Relaxed structures: F-43m CuI(110) on F-43m InAs(110)

1 cell of CuI(110) on 1 of InAs(110), with [1-10] along [1-10]; the film is strained by +1.7% and +1.7% in the plane and −1.4% along its normal. The learned potential PET-MAD placed the film on the substrate, for up to three pairs of terminations. DFT then relaxed up to 6 Å on each side of the interface, with the rest of the substrate held and the rest of the film rigid, and the same atoms of each slab alone.

The interface (11 As, 9 Cu, 9 I and 11 In atoms), relaxed in r2SCAN+rVV10:
40
Lattice="4.3047 0 0 0 6.0877 0 0 0 53.76" pbc="T T F"
As 2.158 1.722 6.565
In 0.003 0.433 7.297
In 2.162 3.034 8.876
As 0.009 4.554 8.998
As 2.156 1.553 11.092
In 0.003 0.021 11.151
In 2.152 3.044 13.268
As 0 4.566 13.268
In 0 0 15.42
As 2.152 1.522 15.42
In 2.152 3.044 17.572
As 0 4.566 17.572
In 0 0 19.725
As 2.152 1.522 19.725
In 2.152 3.044 21.877
As 0 4.566 21.877
In 4.301 0.014 24.008
As 2.149 1.536 24.038
As 4.298 4.553 26.144
In 2.146 3.03 26.227
In 4.295 0.217 28.081
As 2.143 1.641 28.459
Cu 2.143 2.997 30.341
I 4.293 4.545 30.526
Cu 4.283 0.087 32.565
I 2.131 1.556 32.556
Cu 2.128 3.118 34.64
I 4.279 4.593 34.64
Cu 4.274 0.069 36.72
I 2.123 1.552 36.72
Cu 2.122 3.113 38.807
I 4.275 4.596 38.807
Cu 4.274 0.069 40.893
I 2.123 1.552 40.894
I 4.279 4.513 42.906
Cu 2.126 3.064 43.121
I 2.137 1.351 45.027
Cu 4.299 5.878 45.111
Cu 2.102 3.723 46.019
I 4.257 4.438 47.205

The strained slab of F-43m CuI(110) alone (9 Cu and 9 I atoms), relaxed in r2SCAN+rVV10:
18
Lattice="4.3047 0 0 0 6.0877 0 0 0 30.24" pbc="T T F"
I 4.032 4.386 6.751
Cu 1.851 3.717 8
Cu 0.273 5.793 8.798
I 2.272 1.312 8.862
Cu 2.088 3.044 10.742
I 4.261 4.489 11.009
Cu 4.268 0.062 13.01
I 2.117 1.545 13.01
Cu 2.116 3.106 15.097
I 4.269 4.589 15.097
Cu 4.268 0.062 17.183
I 2.117 1.545 17.183
I 4.272 4.507 19.196
Cu 2.12 3.057 19.41
I 2.131 1.344 21.317
Cu 4.293 5.872 21.401
Cu 2.096 3.717 22.308
I 4.251 4.431 23.495
